Relaxed structures from a DFT study of an adlayer of WCp on Si-terminated tetragonal WSi2(112)

They can include metastable forms and reference structures, such as a clean host or a free molecule. Learned potentials proposed many of the starting structures, and made any amorphous part.

A slab (C45H45Si80W41), relaxed in rev-vdW-DF2 with the first 64 atoms held:
211
Lattice="12.8777 0 0 -0.055 12.8776 0 0 0 27.5" pbc="T T F"
Si 3.079 3.092 6
Si 9.518 3.092 6
Si 6.285 6.311 6
Si 12.723 6.311 6
Si 3.051 9.531 6
Si 9.49 9.531 6
Si 6.257 12.75 6
Si 12.696 12.75 6
Si 5.51 2.3 6.67
Si 11.949 2.3 6.67
Si 2.277 5.519 6.67
Si 8.715 5.519 6.67
Si 5.482 8.739 6.67
Si 11.921 8.739 6.67
Si 2.249 11.958 6.67
Si 8.688 11.958 6.67
W 1.479 1.485 7.322
W 7.918 1.485 7.322
W 4.685 4.705 7.322
W 11.123 4.705 7.322
W 1.451 7.924 7.322
W 7.89 7.924 7.322
W 4.657 11.144 7.322
W 11.096 11.144 7.322
Si 3.887 0.671 7.973
Si 10.326 0.671 7.973
Si 0.654 3.89 7.973
Si 7.093 3.89 7.973
Si 3.86 7.109 7.973
Si 10.299 7.109 7.973
Si 0.626 10.329 7.973
Si 7.065 10.329 7.973
Si 3.085 3.098 8.643
Si 9.524 3.098 8.643
Si 6.29 6.317 8.643
Si 12.729 6.317 8.643
Si 3.057 9.537 8.643
Si 9.496 9.537 8.643
Si 6.263 12.756 8.643
Si 12.702 12.756 8.643
W 5.493 2.283 9.294
W 11.932 2.283 9.294
W 2.26 5.503 9.294
W 8.699 5.503 9.294
W 5.465 8.722 9.294
W 11.904 8.722 9.294
W 2.232 11.941 9.294
W 8.671 11.941 9.294
Si 1.462 1.469 9.946
Si 7.901 1.469 9.946
Si 4.668 4.688 9.946
Si 11.107 4.688 9.946
Si 1.435 7.907 9.946
Si 7.874 7.907 9.946
Si 4.64 11.127 9.946
Si 11.079 11.127 9.946
Si 3.893 0.676 10.616
Si 10.332 0.676 10.616
Si 0.66 3.896 10.616
Si 7.099 3.896 10.616
Si 3.866 7.115 10.616
Si 10.304 7.115 10.616
Si 0.632 10.335 10.616
Si 7.071 10.335 10.616
W 12.687 12.751 11.244
W 3.093 3.092 11.291
W 9.533 3.105 11.329
W 6.288 6.31 11.252
W 12.738 6.322 11.289
W 3.043 9.508 11.279
W 9.467 9.55 11.292
W 6.245 12.738 11.297
Si 11.947 2.297 11.806
Si 2.333 5.459 11.91
Si 8.735 5.506 11.911
Si 2.237 11.958 11.913
Si 5.462 2.291 11.97
Si 5.436 8.736 11.992
Si 11.885 8.711 11.958
Si 8.636 11.932 11.982
Si 7.882 1.475 12.522
Si 1.356 8.046 12.548
Si 1.481 1.453 12.594
Si 7.879 7.952 12.565
Si 4.71 4.713 12.733
Si 4.61 11.111 12.656
Si 11.042 11.147 12.692
Si 11.223 4.823 12.765
W 0.717 3.844 13.117
W 0.582 10.405 13.112
W 3.864 0.701 13.194
W 10.319 0.701 13.233
W 7.147 3.888 13.194
W 3.893 7.114 13.208
W 10.291 7.175 13.167
W 7.03 10.367 13.248
Si 6.301 6.316 13.858
Si 12.644 12.671 13.917
Si 9.656 3.019 13.956
Si 2.801 9.623 14.001
Si 9.436 9.598 14.014
Si 3.001 3.054 14.073
Si 1.261 6.193 14.071
Si 6.17 12.747 14.052
Si 12.1 2.202 14.18
Si 8.656 5.713 14.414
Si 2.226 12.078 14.511
Si 11.805 9.072 14.598
Si 5.308 2.42 14.736
Si 5.569 8.756 14.734
Si 8.717 12.138 14.78
W 7.776 1.733 15.034
W 7.933 7.97 15.126
W 1.345 1.542 15.237
Si 12 6.694 15.209
W 4.487 11.119 15.256
H 3.609 5.053 15.355
W 3.355 7.764 15.574
C 10.067 3.661 15.761
H 0.469 10.925 15.845
H 11.045 4.167 15.852
C 8.924 4.639 15.908
H 9.615 7.15 15.954
C 7.759 3.686 16.058
H 11.387 1.826 16.346
H 0.122 4.105 16.302
H 6.791 4.134 16.273
H 3.885 0.813 16.422
C 3.642 5.42 16.415
H 5.753 6.232 16.405
C 12.448 1.937 16.587
C 0.389 3.106 16.646
W 3.882 3.25 16.743
C 4.72 6.376 16.706
H 8.168 10.459 16.731
H 6.466 0.007 16.763
C 0.269 10.528 16.836
C 4.161 12.723 16.782
C 9.773 2.675 16.906
H 9.055 5.201 16.859
H 1.404 5.75 16.883
C 2.433 6.103 16.949
C 8.361 9.393 16.855
C 5.506 12.296 16.922
W 9.018 0.616 16.98
C 8.306 2.695 17.078
C 9.342 7.34 17.095
W 11.83 8.557 17.083
H 1.936 9.113 17.088
C 0.29 0.857 17.173
C 1.635 2.74 17.241
C 3.294 11.662 17.184
C 7.882 7.153 17.286
C 7.327 8.46 17.252
H 11.229 11.489 17.296
H 2.218 11.701 17.277
H 12.736 12.737 17.317
H 6.284 8.659 17.44
C 9.658 8.792 17.379
C 5.473 10.946 17.357
W 11.162 6.258 17.514
C 1.033 9.554 17.503
C 4.114 10.56 17.543
C 1.54 1.341 17.599
H 6.223 1.792 17.628
H 7.367 6.252 17.609
H 6.343 10.358 17.58
C 12.03 10.845 17.637
H 2.149 3.613 17.744
C 4.268 7.261 17.736
H 10.405 2.898 17.77
C 2.874 7.077 17.879
H 3.762 9.622 17.945
C 5.469 2.443 18.049
H 6.371 4.536 17.998
H 2.27 0.772 18.149
H 7.847 2.809 18.061
C 5.543 3.876 18.214
H 4.88 7.916 18.348
H 9.709 10.805 18.36
H 9.642 8.882 18.495
H 2.238 7.619 18.568
C 9.41 11.801 18.643
C 4.283 1.994 18.722
C 0.397 9.258 18.749
H 7.189 11.582 18.719
C 12.111 10.087 18.843
C 8.065 12.205 18.822
H 4.014 0.956 18.878
H 12.169 3.656 18.871
C 4.38 4.268 18.944
C 10.309 0.036 18.958
H 11.393 0.058 18.984
C 8.112 0.681 19.221
H 9.507 4.174 19.175
C 11.719 4.603 19.157
H 4.107 5.289 19.193
C 9.464 1.112 19.322
C 3.653 3.119 19.301
C 10.329 4.862 19.351
C 12.422 5.818 19.431
H 0.624 5.946 19.415
H 7.229 1.27 19.453
H 0.754 8.584 19.523
H 9.795 2.099 19.63
C 10.176 6.211 19.75
H 11.407 10.107 19.67
H 2.708 3.112 19.842
C 11.46 6.809 19.817
H 9.229 6.715 19.93
H 11.666 7.807 20.183

A slab (C45H45Si80W41), relaxed in rev-vdW-DF2 with the first 64 atoms held:
211
Lattice="12.8777 0 0 -0.055 12.8776 0 0 0 27.5" pbc="T T F"
Si 3.079 3.092 6
Si 9.518 3.092 6
Si 6.285 6.311 6
Si 12.723 6.311 6
Si 3.051 9.531 6
Si 9.49 9.531 6
Si 6.257 12.75 6
Si 12.696 12.75 6
Si 5.51 2.3 6.67
Si 11.949 2.3 6.67
Si 2.277 5.519 6.67
Si 8.715 5.519 6.67
Si 5.482 8.739 6.67
Si 11.921 8.739 6.67
Si 2.249 11.958 6.67
Si 8.688 11.958 6.67
W 1.479 1.485 7.322
W 7.918 1.485 7.322
W 4.685 4.705 7.322
W 11.123 4.705 7.322
W 1.451 7.924 7.322
W 7.89 7.924 7.322
W 4.657 11.144 7.322
W 11.096 11.144 7.322
Si 3.887 0.671 7.973
Si 10.326 0.671 7.973
Si 0.654 3.89 7.973
Si 7.093 3.89 7.973
Si 3.86 7.109 7.973
Si 10.299 7.109 7.973
Si 0.626 10.329 7.973
Si 7.065 10.329 7.973
Si 3.085 3.098 8.643
Si 9.524 3.098 8.643
Si 6.29 6.317 8.643
Si 12.729 6.317 8.643
Si 3.057 9.537 8.643
Si 9.496 9.537 8.643
Si 6.263 12.756 8.643
Si 12.702 12.756 8.643
W 5.493 2.283 9.294
W 11.932 2.283 9.294
W 2.26 5.503 9.294
W 8.699 5.503 9.294
W 5.465 8.722 9.294
W 11.904 8.722 9.294
W 2.232 11.941 9.294
W 8.671 11.941 9.294
Si 1.462 1.469 9.946
Si 7.901 1.469 9.946
Si 4.668 4.688 9.946
Si 11.107 4.688 9.946
Si 1.435 7.907 9.946
Si 7.874 7.907 9.946
Si 4.64 11.127 9.946
Si 11.079 11.127 9.946
Si 3.893 0.676 10.616
Si 10.332 0.676 10.616
Si 0.66 3.896 10.616
Si 7.099 3.896 10.616
Si 3.866 7.115 10.616
Si 10.304 7.115 10.616
Si 0.632 10.335 10.616
Si 7.071 10.335 10.616
W 3.077 3.074 11.295
W 9.532 3.092 11.311
W 6.272 6.319 11.273
W 12.731 6.33 11.293
W 3.037 9.539 11.295
W 9.488 9.54 11.267
W 6.246 12.745 11.274
W 12.709 12.73 11.274
Si 11.944 2.276 11.839
Si 2.28 5.523 11.842
Si 5.47 2.263 11.939
Si 8.692 5.509 11.912
Si 5.478 8.748 11.938
Si 11.912 8.738 11.922
Si 8.681 11.95 11.936
Si 2.231 11.915 12.001
Si 7.905 1.499 12.536
Si 1.464 1.451 12.609
Si 4.695 4.689 12.621
Si 7.876 7.929 12.573
Si 4.627 11.144 12.649
Si 11.11 4.748 12.671
Si 1.408 7.909 12.684
Si 11.107 11.125 12.717
W 0.637 3.915 13.121
W 7.117 3.905 13.143
W 3.931 7.084 13.123
W 10.282 7.128 13.133
W 10.361 0.713 13.231
W 7.083 10.393 13.191
W 3.879 0.687 13.296
W 0.635 10.319 13.32
Si 2.908 3.207 13.87
Si 12.64 6.327 13.926
Si 3.153 9.289 13.933
Si 9.437 9.609 13.873
Si 6.284 12.746 13.932
Si 12.648 12.683 13.917
Si 9.607 3.043 14.039
Si 6.284 6.301 13.994
Si 12.058 2.264 14.268
Si 2.153 5.681 14.286
Si 5.625 2.268 14.512
Si 8.613 5.646 14.516
Si 5.726 8.775 14.581
Si 11.701 8.845 14.558
Si 2.187 12.12 14.708
Si 8.838 12.087 14.733
W 7.921 1.597 15.075
W 8.085 7.996 15.145
W 1.403 1.56 15.275
W 4.331 4.94 15.309
W 4.638 11.052 15.279
C 10.063 3.669 15.902
W 2.255 10.051 15.946
W 3.837 2.548 15.983
H 11.02 4.219 15.952
C 8.841 4.547 16.051
C 7.776 3.484 16.21
H 10.575 6.226 16.171
H 0.801 8.34 16.174
C 10.772 8.487 16.288
H 6.776 3.835 16.436
H 4.284 7.761 16.374
H 9.639 10.443 16.427
C 9.591 9.358 16.517
H 6.584 0.294 16.599
H 7.255 10.611 16.597
H 11.676 2.294 16.706
C 10.279 7.119 16.729
H 12.293 12.612 16.727
C 4.305 6.744 16.758
C 5.873 12.333 16.81
W 9.358 0.51 16.931
C 0.145 0.561 16.935
C 12.681 1.947 16.864
H 2.11 6.297 16.914
C 6.287 10.978 16.909
C 9.855 2.639 17.035
H 8.909 5.089 17.002
C 3.138 5.945 16.967
H 6.489 6.302 16.982
H 12.205 10.406 16.962
C 8.37 2.493 17.149
C 5.459 5.962 17.057
C 4.512 12.412 17.13
H 3.98 0.44 17.22
C 0.942 2.719 17.212
H 0.983 3.804 17.249
C 8.853 7.279 17.189
C 0.783 8.696 17.247
C 8.564 8.676 17.23
C 1.492 0.471 17.363
C 5.19 10.204 17.374
C 2.009 1.798 17.511
C 3.576 4.67 17.485
C 4.059 11.098 17.463
C 5.007 4.694 17.561
H 5.198 9.152 17.648
H 1.954 12.436 17.613
C 12.797 9.825 17.672
H 7.764 9.107 17.824
H 8.348 6.578 17.852
H 10.389 2.945 17.954
H 5.61 3.931 18.045
H 2.958 3.962 18.037
C 2.061 8.893 17.954
H 3.134 10.908 18.003
H 2.937 2.013 18.096
H 7.829 2.409 18.097
W 11.774 7.825 18.067
H 2.78 8.09 18.119
H 11.914 4.794 18.16
H 8.326 10.782 18.326
H 10.969 11.014 18.306
C 8.871 11.683 18.551
C 10.282 11.811 18.557
C 12.005 5.636 18.843
H 1.326 6.135 18.817
C 0.584 10.456 18.821
H 10.889 8.968 18.936
C 8.345 0.036 18.958
C 10.656 0.246 18.989
C 1.789 9.861 19.025
H 7.287 0.232 19.117
H 11.65 0.667 19.118
C 0.323 6.352 19.169
C 9.432 0.918 19.254
H 5.76 2.182 19.29
H 0.154 11.259 19.42
H 9.892 5.92 19.542
C 4.746 1.95 19.624
H 9.34 1.935 19.623
C 10.936 6.219 19.581
H 4.729 12.59 19.745
H 2.483 10.087 19.838
C 4.253 0.648 19.913
C 3.781 2.892 20.104
H 3.901 3.974 20.133
C -0.012 7.365 20.116
C 11.471 7.285 20.362
C 2.989 0.782 20.509
H 0.67 8.094 20.543
C 2.697 2.171 20.629
H 2.291 12.844 20.841
H 10.907 7.923 21.035
H 1.798 2.6 21.071

A slab (C45H45Si80W41), relaxed in rev-vdW-DF2 with the first 64 atoms held:
211
Lattice="12.8777 0 0 -0.055 12.8776 0 0 0 27.5" pbc="T T F"
Si 3.079 3.092 6
Si 9.518 3.092 6
Si 6.285 6.311 6
Si 12.723 6.311 6
Si 3.051 9.531 6
Si 9.49 9.531 6
Si 6.257 12.75 6
Si 12.696 12.75 6
Si 5.51 2.3 6.67
Si 11.949 2.3 6.67
Si 2.277 5.519 6.67
Si 8.715 5.519 6.67
Si 5.482 8.739 6.67
Si 11.921 8.739 6.67
Si 2.249 11.958 6.67
Si 8.688 11.958 6.67
W 1.479 1.485 7.322
W 7.918 1.485 7.322
W 4.685 4.705 7.322
W 11.123 4.705 7.322
W 1.451 7.924 7.322
W 7.89 7.924 7.322
W 4.657 11.144 7.322
W 11.096 11.144 7.322
Si 3.887 0.671 7.973
Si 10.326 0.671 7.973
Si 0.654 3.89 7.973
Si 7.093 3.89 7.973
Si 3.86 7.109 7.973
Si 10.299 7.109 7.973
Si 0.626 10.329 7.973
Si 7.065 10.329 7.973
Si 3.085 3.098 8.643
Si 9.524 3.098 8.643
Si 6.29 6.317 8.643
Si 12.729 6.317 8.643
Si 3.057 9.537 8.643
Si 9.496 9.537 8.643
Si 6.263 12.756 8.643
Si 12.702 12.756 8.643
W 5.493 2.283 9.294
W 11.932 2.283 9.294
W 2.26 5.503 9.294
W 8.699 5.503 9.294
W 5.465 8.722 9.294
W 11.904 8.722 9.294
W 2.232 11.941 9.294
W 8.671 11.941 9.294
Si 1.462 1.469 9.946
Si 7.901 1.469 9.946
Si 4.668 4.688 9.946
Si 11.107 4.688 9.946
Si 1.435 7.907 9.946
Si 7.874 7.907 9.946
Si 4.64 11.127 9.946
Si 11.079 11.127 9.946
Si 3.893 0.676 10.616
Si 10.332 0.676 10.616
Si 0.66 3.896 10.616
Si 7.099 3.896 10.616
Si 3.866 7.115 10.616
Si 10.304 7.115 10.616
Si 0.632 10.335 10.616
Si 7.071 10.335 10.616
W 3.081 3.084 11.326
W 9.53 3.084 11.312
W 6.272 6.335 11.257
W 12.729 6.327 11.28
W 3.045 9.535 11.259
W 9.483 9.544 11.284
W 6.247 12.738 11.283
W 12.712 12.728 11.285
Si 5.477 2.271 11.939
Si 11.939 2.279 11.851
Si 2.276 5.51 11.877
Si 8.703 5.507 11.911
Si 5.492 8.738 11.944
Si 11.898 8.741 11.925
Si 2.225 11.935 11.956
Si 8.663 11.949 11.955
Si 1.466 1.468 12.62
Si 7.9 1.491 12.55
Si 4.731 4.715 12.64
Si 7.889 7.928 12.574
Si 4.653 11.149 12.643
Si 11.112 4.738 12.676
Si 1.358 7.877 12.659
Si 11.088 11.138 12.719
W 0.652 3.919 13.139
W 7.138 3.896 13.123
W 10.291 7.13 13.134
W 10.359 0.715 13.242
W 3.893 7.106 13.18
W 7.053 10.373 13.236
W 3.87 0.661 13.287
W 0.633 10.31 13.321
Si 3.046 9.466 13.693
Si 2.925 3.162 13.912
Si 6.332 6.297 13.888
Si 12.64 6.308 13.926
Si 9.465 9.614 13.896
Si 12.651 12.681 13.9
Si 6.27 12.758 13.95
Si 9.609 3.044 14.07
Si 12.084 2.273 14.289
Si 5.533 2.316 14.531
Si 8.617 5.618 14.53
Si 2.074 5.75 14.454
Si 11.729 8.787 14.642
Si 2.254 12.103 14.636
Si 5.819 8.717 14.744
Si 8.801 12.12 14.767
W 7.864 1.636 15.095
W 8.138 7.976 15.147
H 4.57 5.013 15.154
W 1.398 1.481 15.342
W 4.536 10.96 15.364
W 3.544 7.994 15.653
W 2.041 9.873 15.866
C 10.008 3.649 15.959
H 10.974 4.182 16.032
W 3.849 2.679 16.115
C 8.802 4.552 16.089
C 7.707 3.517 16.242
C 4.121 4.859 16.158
C 2.665 5.379 16.255
H 10.617 6.238 16.354
C 10.815 8.491 16.394
H 9.679 10.459 16.438
H 6.237 0.432 16.488
H 6.709 3.89 16.473
C 9.626 9.376 16.546
H 12.131 12.451 16.468
H 7.281 10.856 16.569
H 11.581 2.131 16.7
H 1.972 4.624 16.67
C 0.004 0.347 16.786
C 12.577 1.743 16.844
C 5.68 12.387 16.761
C 10.282 7.15 16.856
H 0.789 8.258 16.877
C 6.279 11.107 16.891
W 9.217 0.511 16.993
H 8.875 5.116 17.027
C 9.766 2.625 17.089
C 4.895 5.725 17.064
C 2.75 6.62 17.13
H 3.701 0.251 17.214
C 8.274 2.514 17.189
H 5.981 5.675 17.173
C 8.821 7.317 17.198
C 8.543 8.721 17.203
H 12.113 10.472 17.224
C 4.336 12.3 17.188
C 1.325 0.167 17.273
C 0.832 2.428 17.365
C 5.311 10.227 17.446
H 1.752 12.091 17.457
C 1.857 1.452 17.613
H 0.882 3.479 17.63
C 4.093 10.965 17.625
C 4.111 6.684 17.666
H 1.882 6.857 17.736
C 0.828 8.977 17.735
H 5.463 9.179 17.691
H 7.726 9.18 17.747
H 8.255 6.625 17.82
H 5.457 3.518 17.938
H 10.312 2.916 18.006
C 12.756 10.052 17.993
H 7.719 2.443 18.13
H 2.75 1.607 18.219
H 3.215 10.602 18.154
C 4.57 3.004 18.336
W 11.621 7.928 18.348
H 11.839 4.965 18.411
H 4.461 7.367 18.444
H 8.211 10.778 18.448
H 10.831 11.033 18.393
C 8.747 11.692 18.646
C 10.151 11.835 18.627
H 3.181 4.734 18.84
C 1.831 9.054 18.774
H 5.53 1.035 18.871
C 8.219 0.047 19.041
C 10.525 0.282 19.025
H 2.622 8.336 18.958
H 11.517 0.717 19.114
C 4.805 1.799 19.122
C 3.566 3.752 19.097
C 11.796 5.816 19.089
H 10.527 8.972 19.09
H 7.168 0.233 19.226
C 0.332 10.734 19.159
C 9.301 0.944 19.31
H 1.087 6.371 19.426
H 9.592 5.991 19.532
C 0.036 6.569 19.613
C 1.498 10.117 19.625
H 12.741 11.612 19.595
H 9.203 1.967 19.662
C 10.608 6.336 19.701
C 3.945 1.785 20.201
C 3.17 2.996 20.179
C 12.401 7.538 20.531
H 2.058 10.407 20.514
C 10.992 7.394 20.573
H 3.859 0.989 20.941
H 2.389 3.26 20.892
H 0.104 8.286 21.062
H 10.311 8.003 21.162
